Relaxed surfaces of Dy2Fe17C3 (R-3m)

Miller indices refer to the conventional cell with roughly a = 8.6 Å, c = 12.5 Å. A slab's termination, or an adsorbate's site, needn't be the most stable one. Unless it was free, the lattice is the bulk crystal's, which may come from another functional.

A (11-20) slab (6 C, 4 Dy and 34 Fe atoms, net moment 76.2 μB), relaxed in RPBE with the first 22 atoms held:
44
Lattice="6.5583 0 0 1.5334 9.6813 0 0 0 22.8147" pbc="T T F"
C 0 0 6.263
Fe 4.046 4.841 6.364
Dy 4.595 1.514 6.494
Dy 3.496 8.168 6.494
Fe 1.101 1.49 6.552
Fe 6.527 3.936 6.606
Fe 1.564 5.746 6.606
Fe 6.99 8.192 6.552
Fe 2.434 3.465 7.591
Fe 5.657 6.216 7.591
Fe 0 0 8.296
Fe 4.92 3.877 8.546
Fe 3.172 5.804 8.546
Fe 0.383 2.42 8.599
C 3.662 2.42 8.599
Fe 1.15 7.261 8.599
C 4.429 7.261 8.599
Fe 2.405 0.963 8.652
Fe 5.687 8.718 8.652
Fe 0.767 4.841 8.902
Fe 4.909 1.379 9.537
Fe 3.183 8.303 9.537
Fe 3.279 0 10.797
Fe 0.788 0.927 10.757
Dy 2.815 3.311 10.791
Fe 6.117 3.33 10.755
C 0.767 4.841 10.76
Fe 1.974 6.351 10.755
Dy 5.277 6.37 10.791
Fe 7.303 8.755 10.757
Fe 4.913 1.385 12.104
Fe 3.178 8.296 12.104
Fe 0.767 4.841 12.596
Fe 2.431 1.029 12.864
Fe 0.463 2.439 12.89
Fe 4.913 3.891 12.915
Fe 3.179 5.79 12.915
Fe 7.629 7.242 12.89
Fe 5.661 8.652 12.864
Fe 0 0 13.148
C 3.742 2.398 13.146
C 4.35 7.283 13.146
Fe 2.462 3.613 13.804
Fe 5.63 6.068 13.804

A (11-20) slab with CO2H added as an adsorbate (7 C, 4 Dy, 34 Fe, 1 H and 2 O atoms, net moment 73.1 μB), relaxed in RPBE with the first 22 atoms held:
48
Lattice="6.5583 0 0 1.5334 9.6813 0 0 0 22.8147" pbc="T T F"
Fe 2.477 3.601 6.523
Fe 5.615 6.08 6.523
Fe 0 0 7.178
C 3.752 2.388 7.209
C 4.34 7.294 7.209
Fe 0.454 2.436 7.403
Fe 4.905 3.888 7.427
Fe 3.187 5.793 7.427
Fe 7.638 7.245 7.403
Fe 2.433 1.031 7.473
Fe 5.659 8.65 7.473
Fe 0.767 4.841 7.696
Fe 4.909 1.379 8.296
Fe 3.183 8.303 8.296
Fe 3.279 0 9.537
Fe 0.77 0.921 9.537
Dy 2.777 3.323 9.537
Fe 6.138 3.325 9.537
C 0.767 4.841 9.537
Fe 1.954 6.356 9.537
Dy 5.314 6.358 9.537
Fe 7.322 8.76 9.537
Fe 4.902 1.387 10.805
Fe 3.188 8.292 10.794
Fe 7.323 4.837 11.386
Fe 2.413 0.964 11.7
Fe 0.418 2.4 11.671
Fe 7.69 7.275 11.654
Fe 5.654 8.734 11.702
C 3.67 2.395 11.79
Fe 4.917 3.851 11.822
Fe 3.192 5.819 11.789
C 4.432 7.272 11.764
Fe 6.553 0.014 11.983
Fe 2.418 3.496 12.707
Fe 5.676 6.208 12.709
Fe 6.568 3.837 13.707
Fe 1.559 5.738 13.662
Fe 7.029 8.146 13.732
Fe 1.018 1.42 13.812
Fe 4.081 4.876 13.934
Dy 3.552 8.263 13.947
Dy 4.504 1.432 13.995
C 8.045 9.667 13.987
C 2.215 1.205 15.227
O 2.896 0.107 15.495
H 2.432 3.091 15.542
O 2.893 2.279 15.869

A (11-20) slab with CO2H added as an adsorbate (7 C, 4 Dy, 34 Fe, 1 H and 2 O atoms, net moment 75.7 μB), relaxed in RPBE with the first 22 atoms held:
48
Lattice="6.5583 0 0 1.5334 9.6813 0 0 0 22.8147" pbc="T T F"
Fe 2.477 3.601 6.523
Fe 5.615 6.08 6.523
Fe 0 0 7.178
C 3.752 2.388 7.209
C 4.34 7.294 7.209
Fe 0.454 2.436 7.403
Fe 4.905 3.888 7.427
Fe 3.187 5.793 7.427
Fe 7.638 7.245 7.403
Fe 2.433 1.031 7.473
Fe 5.659 8.65 7.473
Fe 0.767 4.841 7.696
Fe 4.909 1.379 8.296
Fe 3.183 8.303 8.296
Fe 3.279 0 9.537
Fe 0.77 0.921 9.537
Dy 2.777 3.323 9.537
Fe 6.138 3.325 9.537
C 0.767 4.841 9.537
Fe 1.954 6.356 9.537
Dy 5.314 6.358 9.537
Fe 7.322 8.76 9.537
Fe 4.902 1.382 10.8
Fe 3.189 8.3 10.8
Fe 0.766 4.841 11.383
Fe 2.434 0.957 11.722
Fe 0.405 2.41 11.651
Fe 7.685 7.271 11.651
Fe 5.656 8.724 11.721
C 3.669 2.409 11.77
Fe 4.903 3.864 11.791
Fe 3.188 5.817 11.791
C 4.422 7.273 11.77
Fe 0 0 12.012
Fe 2.428 3.479 12.714
Fe 5.663 6.203 12.715
Fe 1.048 1.514 13.72
Fe 6.521 3.929 13.667
Fe 1.569 5.753 13.667
Fe 7.041 8.168 13.72
C 6.556 0.001 13.994
Dy 4.549 1.509 14.006
Fe 4.045 4.841 13.952
Dy 3.539 8.174 14.006
O 3.83 0.992 16.117
O 4.241 8.712 16.115
C 3.258 0.017 16.695
H 3.237 0.029 17.803

A (11-20) slab (6 C, 4 Dy and 34 Fe atoms, net moment 76.2 μB), relaxed in RPBE with the first 22 atoms held:
44
Lattice="6.5583 0 0 1.5334 9.6813 0 0 0 22.8147" pbc="T T F"
Fe 2.477 3.601 6.523
Fe 5.615 6.08 6.523
Fe 0 0 7.178
C 3.752 2.388 7.209
C 4.34 7.294 7.209
Fe 0.454 2.436 7.403
Fe 4.905 3.888 7.427
Fe 3.187 5.793 7.427
Fe 7.638 7.245 7.403
Fe 2.433 1.031 7.473
Fe 5.659 8.65 7.473
Fe 0.767 4.841 7.696
Fe 4.909 1.379 8.296
Fe 3.183 8.303 8.296
Fe 3.279 0 9.537
Fe 0.77 0.921 9.537
Dy 2.777 3.323 9.537
Fe 6.138 3.325 9.537
C 0.767 4.841 9.537
Fe 1.954 6.356 9.537
Dy 5.314 6.358 9.537
Fe 7.322 8.76 9.537
Fe 4.902 1.388 10.789
Fe 3.19 8.293 10.789
Fe 0.767 4.841 11.39
Fe 2.422 0.96 11.708
Fe 0.398 2.409 11.674
C 3.657 2.422 11.746
C 4.435 7.26 11.746
Fe 7.694 7.272 11.674
Fe 5.67 8.722 11.708
Fe 4.902 3.875 11.792
Fe 3.19 5.806 11.792
Fe 0 0 12.023
Fe 2.422 3.473 12.732
Fe 5.67 6.208 12.732
Fe 6.532 3.926 13.691
Fe 1.559 5.756 13.692
Fe 1.091 1.494 13.759
Dy 4.602 1.514 13.842
Dy 3.489 8.167 13.842
Fe 7 8.187 13.759
Fe 4.046 4.841 13.965
C 0 0 14.057

A (11-20) slab with C added as an adsorbate (7 C, 4 Dy and 34 Fe atoms, net moment 75.6 μB), relaxed in RPBE with the first 22 atoms held:
45
Lattice="6.5583 0 0 1.5334 9.6813 0 0 0 22.8147" pbc="T T F"
C 0 0 6.263
Fe 4.046 4.841 6.364
Dy 4.595 1.514 6.494
Dy 3.496 8.168 6.494
Fe 1.101 1.49 6.552
Fe 6.527 3.936 6.606
Fe 1.564 5.746 6.606
Fe 6.99 8.192 6.552
Fe 2.434 3.465 7.591
Fe 5.657 6.216 7.591
Fe 0 0 8.296
Fe 4.92 3.877 8.546
Fe 3.172 5.804 8.546
Fe 0.383 2.42 8.599
C 3.662 2.42 8.599
Fe 1.15 7.261 8.599
C 4.429 7.261 8.599
Fe 2.405 0.963 8.652
Fe 5.687 8.718 8.652
Fe 0.767 4.841 8.902
Fe 4.909 1.379 9.537
Fe 3.183 8.303 9.537
C 0.775 4.839 10.723
Fe 2.011 6.374 10.748
Fe 0.783 0.922 10.768
Dy 2.8 3.298 10.807
Fe 6.105 3.317 10.765
Dy 5.29 6.371 10.802
Fe 7.307 8.762 10.768
Fe 4.815 9.667 10.807
Fe 4.861 1.391 12.142
Fe 3.213 8.276 12.14
Fe 0.849 4.941 12.531
Fe 2.394 1.014 12.859
Fe 0.382 2.415 12.919
Fe 3.209 5.78 12.933
Fe 7.653 7.287 12.885
Fe 5.66 8.644 12.909
Fe 4.886 3.812 13.098
Fe 6.539 0.002 13.177
C 3.624 2.423 13.173
C 4.407 7.238 13.193
Fe 5.694 5.978 13.846
Fe 2.267 3.592 13.862
C 6.622 4.024 13.936

A (11-20) slab (6 C, 4 Dy and 34 Fe atoms, net moment 76.4 μB), relaxed in RPBE with the first 22 atoms held:
44
Lattice="6.5583 0 0 1.5334 9.6813 0 0 0 22.8147" pbc="T T F"
C 0 0 6.263
Fe 4.046 4.841 6.364
Dy 4.595 1.514 6.494
Dy 3.496 8.168 6.494
Fe 1.101 1.49 6.552
Fe 6.527 3.936 6.606
Fe 1.564 5.746 6.606
Fe 6.99 8.192 6.552
Fe 2.434 3.465 7.591
Fe 5.657 6.216 7.591
Fe 0 0 8.296
Fe 4.92 3.877 8.546
Fe 3.172 5.804 8.546
Fe 0.383 2.42 8.599
C 3.662 2.42 8.599
Fe 1.15 7.261 8.599
C 4.429 7.261 8.599
Fe 2.405 0.963 8.652
Fe 5.687 8.718 8.652
Fe 0.767 4.841 8.902
Fe 4.909 1.379 9.537
Fe 3.183 8.303 9.537
Fe 3.279 0 10.797
Fe 0.788 0.926 10.757
Dy 2.814 3.311 10.791
Fe 6.119 3.328 10.757
C 0.767 4.84 10.761
Fe 1.973 6.352 10.757
Dy 5.277 6.37 10.791
Fe 7.303 8.754 10.757
Fe 4.913 1.385 12.104
Fe 3.179 8.296 12.104
Fe 0.767 4.84 12.598
Fe 2.431 1.028 12.863
Fe 0.461 2.439 12.892
Fe 4.911 3.891 12.912
Fe 3.182 5.789 12.913
Fe 7.631 7.241 12.893
Fe 5.662 8.652 12.863
C 3.741 2.398 13.145
C 4.352 7.282 13.145
Fe 0 -0.001 13.151
Fe 2.46 3.611 13.808
Fe 5.632 6.07 13.809

A (11-20) slab with O added as an adsorbate (6 C, 4 Dy, 34 Fe and 1 O atoms, net moment 76.7 μB), relaxed in RPBE with the first 22 atoms held:
45
Lattice="6.5583 0 0 1.5334 9.6813 0 0 0 22.8147" pbc="T T F"
Fe 2.477 3.601 6.523
Fe 5.615 6.08 6.523
Fe 0 0 7.178
C 3.752 2.388 7.209
C 4.34 7.294 7.209
Fe 0.454 2.436 7.403
Fe 4.905 3.888 7.427
Fe 3.187 5.793 7.427
Fe 7.638 7.245 7.403
Fe 2.433 1.031 7.473
Fe 5.659 8.65 7.473
Fe 0.767 4.841 7.696
Fe 4.909 1.379 8.296
Fe 3.183 8.303 8.296
Fe 3.279 0 9.537
Fe 0.77 0.921 9.537
Dy 2.777 3.323 9.537
Fe 6.138 3.325 9.537
C 0.767 4.841 9.537
Fe 1.954 6.356 9.537
Dy 5.314 6.358 9.537
Fe 7.322 8.76 9.537
Fe 4.9 1.386 10.802
Fe 3.188 8.295 10.786
Fe 0.767 4.846 11.397
Fe 2.431 0.962 11.715
Fe 0.393 2.42 11.671
Fe 4.907 3.9 11.731
C 4.433 7.259 11.745
Fe 7.701 7.274 11.676
Fe 5.672 8.715 11.694
C 3.678 2.417 11.775
Fe 3.196 5.808 11.812
Fe 6.545 0.009 12.028
Fe 2.411 3.491 12.692
Fe 5.682 6.207 12.716
Fe 1.132 1.476 13.721
Fe 1.569 5.763 13.695
Fe 6.99 8.201 13.745
Fe 6.553 3.915 13.774
Dy 3.492 8.163 13.837
C 6.55 0.016 14.037
Dy 4.603 1.648 13.996
Fe 4.07 4.804 13.996
O 5.102 3.531 14.975

A (11-20) slab with O added as an adsorbate (6 C, 4 Dy, 34 Fe and 1 O atoms, net moment 76.5 μB), relaxed in RPBE with the first 22 atoms held:
45
Lattice="6.5583 0 0 1.5334 9.6813 0 0 0 22.8147" pbc="T T F"
Fe 2.477 3.601 6.523
Fe 5.615 6.08 6.523
Fe 0 0 7.178
C 3.752 2.388 7.209
C 4.34 7.294 7.209
Fe 0.454 2.436 7.403
Fe 4.905 3.888 7.427
Fe 3.187 5.793 7.427
Fe 7.638 7.245 7.403
Fe 2.433 1.031 7.473
Fe 5.659 8.65 7.473
Fe 0.767 4.841 7.696
Fe 4.909 1.379 8.296
Fe 3.183 8.303 8.296
Fe 3.279 0 9.537
Fe 0.77 0.921 9.537
Dy 2.777 3.323 9.537
Fe 6.138 3.325 9.537
C 0.767 4.841 9.537
Fe 1.954 6.356 9.537
Dy 5.314 6.358 9.537
Fe 7.322 8.76 9.537
Fe 4.908 1.378 10.805
Fe 3.188 8.292 10.801
Fe 0.773 4.843 11.389
Fe 5.688 8.704 11.644
Fe 2.434 0.958 11.69
Fe 0.403 2.403 11.66
Fe 7.699 7.277 11.714
C 3.665 2.407 11.771
Fe 4.903 3.853 11.808
Fe 3.193 5.811 11.811
C 4.432 7.271 11.767
Fe 1.532 9.663 12.013
Fe 2.43 3.466 12.743
Fe 5.68 6.197 12.714
Fe 6.511 3.922 13.675
Fe 1.529 5.773 13.708
Fe 1.061 1.548 13.75
Fe 6.898 8.248 13.91
C 1.619 9.663 13.924
Dy 4.487 1.34 13.977
Fe 4.014 4.849 13.964
Dy 3.674 8.235 13.973
O 5.425 9.115 14.877
